Relaxed point defects in HfSSe (F-43m)

Each is one defect in a periodic cell, named by the atoms that it adds and removes. Nearby atoms may have rearranged, and its site needn't be the most stable one. Unless it was free, the lattice is the bulk crystal's, which may come from another functional.

One interstitial Ag atom (AgHf16S16Se16), relaxed in r2SCAN+rVV10 with the lattice free:
49
Lattice="0 0 -10.5198 10.5198 0 0 0 -10.5198 0" pbc="T T T"
S 4.049 -9.216 -9.295
Hf 6.602 -9.182 -9.261
Se 9.267 -9.191 -9.27
S 1.29 -6.493 -9.295
Se 6.593 -6.518 -9.27
Hf 9.257 -6.527 -9.261
S 9.291 -3.974 -9.295
Se 3.991 -3.916 -9.294
Se 1.348 -1.273 -9.294
S 6.568 -1.215 -9.295
Hf 1.31 -3.955 -9.212
Hf 4.03 -1.234 -9.212
Hf 4.03 -3.955 -6.655
Hf 1.31 -1.234 -6.655
S 1.29 -9.216 -6.572
Se 6.593 -9.191 -6.597
Hf 9.257 -9.182 -6.606
S 4.049 -6.493 -6.572
Hf 6.602 -6.527 -6.606
Se 9.267 -6.518 -6.597
S 6.568 -3.974 -6.572
Se 1.348 -3.916 -6.574
Se 3.991 -1.273 -6.574
S 9.291 -1.215 -6.572
S 9.291 -9.216 -4.053
S 6.568 -6.493 -4.053
S 4.093 -4.017 -4.097
S 1.247 -1.172 -4.097
Se 3.991 -9.214 -3.995
Hf 1.31 -9.133 -4.034
Hf 4.03 -6.576 -4.034
Se 1.348 -6.494 -3.995
Hf 6.652 -3.955 -4.034
Se 9.29 -3.916 -3.995
Se 6.57 -1.273 -3.995
Hf 9.208 -1.234 -4.034
Ag 2.67 -2.595 -2.674
Se 1.348 -9.214 -1.352
Se 3.991 -6.494 -1.352
Se 6.57 -3.916 -1.352
Se 9.29 -1.273 -1.352
S 6.568 -9.216 -1.294
Hf 4.03 -9.133 -1.313
Hf 1.31 -6.576 -1.313
S 9.291 -6.493 -1.294
S 1.247 -4.017 -1.251
Hf 9.208 -3.955 -1.313
S 4.093 -1.172 -1.251
Hf 6.652 -1.234 -1.313
